Relaxed surfaces of ZrAg2 (P6/mmm)

Miller indices refer to the conventional cell with roughly a = 4.8 Å, c = 2.8 Å. A slab's termination, or an adsorbate's site, needn't be the most stable one. Unless it was free, the lattice is the bulk crystal's, which may come from another functional.

A (10-10) slab (8 Ag and 4 Zr atoms), relaxed in r2SCAN:
12
Lattice="2.844 0 0 0 4.761 0 0 0 30.1181" pbc="T T F"
Ag 1.422 0 7.502
Zr 0 2.38 8.958
Ag 1.422 0 10.265
Ag 1.422 2.38 11.638
Zr 0 0 13.011
Ag 1.422 2.38 14.376
Ag 1.422 0 15.742
Zr 0 2.38 17.107
Ag 1.422 0 18.481
Ag 1.422 2.38 19.853
Zr 0 0 21.16
Ag 1.422 2.38 22.616

A (11-20) slab (14 Ag and 7 Zr atoms), relaxed in r2SCAN:
21
Lattice="2.844 0 0 0 8.2462 0 0 0 29.2829" pbc="T T F"
Ag 1.422 2.716 7.451
Ag 1.422 5.53 7.451
Zr 0 0 7.644
Ag 1.422 1.381 9.911
Zr 0 4.123 9.851
Ag 1.422 6.866 9.911
Zr 0 0 12.284
Ag 1.422 2.757 12.264
Ag 1.422 5.49 12.264
Ag 1.422 1.377 14.641
Zr 0 4.123 14.641
Ag 1.422 6.869 14.641
Zr 0 0 16.999
Ag 1.422 2.757 17.019
Ag 1.422 5.49 17.019
Ag 1.422 1.381 19.372
Zr 0 4.123 19.432
Ag 1.422 6.866 19.372
Zr 0 0 21.639
Ag 1.422 2.716 21.832
Ag 1.422 5.53 21.832

A (10-11) slab (14 Ag and 7 Zr atoms), relaxed in r2SCAN:
21
Lattice="4.761 0 0 2.3805 5.0088 0 0 0 29.827" pbc="T T F"
Ag 4.761 4.644 7.536
Zr 4.761 1.479 8.061
Ag 2.38 3.415 8.138
Ag 2.38 1.3 9.849
Zr 4.761 3.266 10.228
Ag 4.761 0.15 10.625
Ag 2.38 2.905 12.185
Zr 4.761 4.831 12.541
Ag 4.761 1.773 12.963
Ag 2.38 4.521 14.525
Zr 2.38 1.45 14.913
Ag 4.761 3.389 15.302
Ag 4.761 1.127 16.863
Zr 2.38 3.078 17.286
Ag 4.761 5.005 17.642
Ag 4.761 2.75 19.202
Zr 2.38 4.643 19.599
Ag 2.38 1.601 19.978
Ag 4.761 4.495 21.689
Zr 4.761 1.422 21.766
Ag 2.38 3.265 22.291

A (0001) slab (10 Ag and 5 Zr atoms), relaxed in r2SCAN with the first 6 atoms held:
15
Lattice="4.761 0 0 -2.3805 4.1231 0 0 0 27.798" pbc="T T F"
Ag 2.38 1.374 11.766
Ag 0 2.749 11.766
Zr 0 0 13.188
Ag 2.38 1.374 14.61
Ag 0 2.749 14.61
Zr 0 0 16.032
Zr 0 0 7.717
Ag 2.38 1.374 8.827
Ag 0 2.749 8.827
Zr 0 0 10.39
Ag 2.38 1.374 17.438
Ag 0 2.749 17.438
Zr 0 0 18.864
Ag 2.38 1.374 20.273
Ag 0 2.749 20.273

A (21-30) slab (20 Ag and 10 Zr atoms), relaxed in r2SCAN:
30
Lattice="2.844 0 0 0 12.5963 0 0 0 30.0645" pbc="T T F"
Ag 1.422 11.757 7.534
Zr 0 9.098 8.18
Ag 1.422 6.35 8.478
Ag 1.422 3.559 8.992
Zr 0 0.865 9.674
Ag 1.422 10.815 10.174
Ag 1.422 8.096 10.644
Zr 0 5.375 11.085
Ag 1.422 2.702 11.649
Ag 1.422 0.02 12.223
Zr 0 9.899 12.732
Ag 1.422 7.175 13.204
Ag 1.422 4.491 13.721
Zr 0 1.811 14.276
Ag 1.422 11.704 14.793
Ag 1.422 8.99 15.272
Zr 0 6.287 15.788
Ag 1.422 3.607 16.344
Ag 1.422 0.922 16.86
Zr 0 10.795 17.333
Ag 1.422 8.077 17.842
Ag 1.422 5.396 18.415
Zr 0 2.722 18.98
Ag 1.422 0.002 19.42
Ag 1.422 9.879 19.891
Zr 0 7.233 20.391
Ag 1.422 4.538 21.073
Ag 1.422 1.748 21.586
Zr 0 11.596 21.885
Ag 1.422 8.937 22.53

A (11-22) slab (40 Ag and 20 Zr atoms), relaxed in r2SCAN:
60
Lattice="5.5457 0 0 0 16.4925 0 0 0 27.2078" pbc="T T F"
Ag 2.781 1.378 7.528
Ag 2.781 15.115 7.528
Zr 5.497 0 7.689
Ag 0.637 2.764 8.576
Ag 0.637 13.729 8.576
Ag 0.685 5.507 8.769
Ag 0.685 10.986 8.769
Zr 3.394 4.032 8.879
Zr 3.394 12.46 8.879
Ag 4.089 6.883 9.806
Ag 4.089 9.61 9.806
Zr 1.514 0 9.945
Ag 4.269 1.384 9.955
Ag 4.269 15.108 9.955
Zr 1.304 8.246 10.065
Ag 2.196 2.742 11.167
Zr 5.015 4.15 11.15
Ag 2.187 5.506 11.167
Ag 2.187 10.987 11.167
Zr 5.015 12.343 11.15
Ag 2.196 13.75 11.167
Zr 2.937 0 12.336
Ag 0.158 1.374 12.393
Ag 0.128 6.872 12.381
Zr 2.959 8.246 12.413
Ag 0.128 9.621 12.381
Ag 0.158 15.118 12.393
Ag 3.646 2.74 13.604
Zr 0.873 4.122 13.604
Ag 3.646 5.481 13.604
Ag 3.646 11.011 13.604
Zr 0.873 12.371 13.604
Ag 3.646 13.753 13.604
Ag 1.589 1.374 14.815
Ag 1.618 6.872 14.827
Zr 4.334 8.246 14.795
Ag 1.618 9.621 14.827
Ag 1.589 15.118 14.815
Zr 4.356 0 14.872
Ag 5.097 2.742 16.041
Ag 5.105 5.506 16.041
Ag 5.105 10.987 16.041
Ag 5.097 13.75 16.041
Zr 2.277 4.15 16.058
Zr 2.277 12.343 16.058
Zr 0.443 8.246 17.142
Zr 0.233 0 17.262
Ag 3.023 1.384 17.253
Ag 3.023 15.108 17.253
Ag 3.204 6.883 17.402
Ag 3.204 9.61 17.402
Zr 3.898 4.032 18.329
Zr 3.898 12.46 18.329
Ag 1.062 5.507 18.439
Ag 1.062 10.986 18.439
Ag 1.11 2.764 18.632
Ag 1.11 13.729 18.632
Zr 1.795 0 19.518
Ag 4.511 1.378 19.68
Ag 4.511 15.115 19.68

A (10-12) slab (40 Ag and 20 Zr atoms), relaxed in r2SCAN:
60
Lattice="4.761 0 0 0 17.4458 0 0 0 28.443" pbc="T T F"
Zr 0 17.425 7.734
Ag 0 3.037 8.005
Ag 0 11.856 8.004
Ag 2.38 1.687 8.335
Ag 2.38 10.476 8.408
Zr 2.38 4.677 8.981
Zr 2.38 13.479 9.034
Ag 2.38 16.502 9.148
Ag 2.38 7.834 9.259
Ag 0 6.522 9.592
Ag 0 15.244 9.64
Zr 0 0.939 10.231
Zr 0 9.643 10.173
Ag 0 4.005 10.657
Ag 0 12.718 10.696
Ag 2.38 2.703 11.114
Ag 2.38 11.409 11.115
Zr 2.38 5.8 11.519
Zr 2.38 14.514 11.576
Ag 2.38 0.09 11.946
Ag 2.38 8.829 11.957
Ag 0 7.517 12.364
Ag 0 16.241 12.407
Zr 0 1.853 12.83
Zr 0 10.603 12.919
Ag 0 4.926 13.336
Ag 0 13.669 13.374
Ag 2.38 3.623 13.8
Ag 2.38 12.353 13.795
Zr 2.38 6.678 14.198
Zr 2.38 15.404 14.245
Ag 2.38 1.013 14.643
Ag 2.38 9.729 14.648
Ag 0 8.413 15.069
Ag 0 17.156 15.107
Zr 0 11.479 15.524
Zr 0 2.784 15.613
Ag 0 5.842 16.036
Ag 0 14.565 16.079
Ag 2.38 4.546 16.497
Ag 2.38 13.253 16.486
Zr 2.38 7.568 16.867
Zr 2.38 16.282 16.924
Ag 2.38 1.933 17.329
Ag 2.38 10.673 17.328
Ag 0 9.364 17.747
Ag 0 0.631 17.786
Zr 0 3.697 18.212
Zr 0 12.44 18.27
Ag 0 6.838 18.803
Ag 0 15.56 18.851
Ag 2.38 14.248 19.184
Ag 2.38 5.58 19.295
Zr 2.38 8.604 19.409
Zr 2.38 17.405 19.462
Ag 2.38 11.606 20.035
Ag 2.38 2.949 20.108
Ag 0 1.599 20.438
Ag 0 10.226 20.439
Zr 0 4.657 20.709
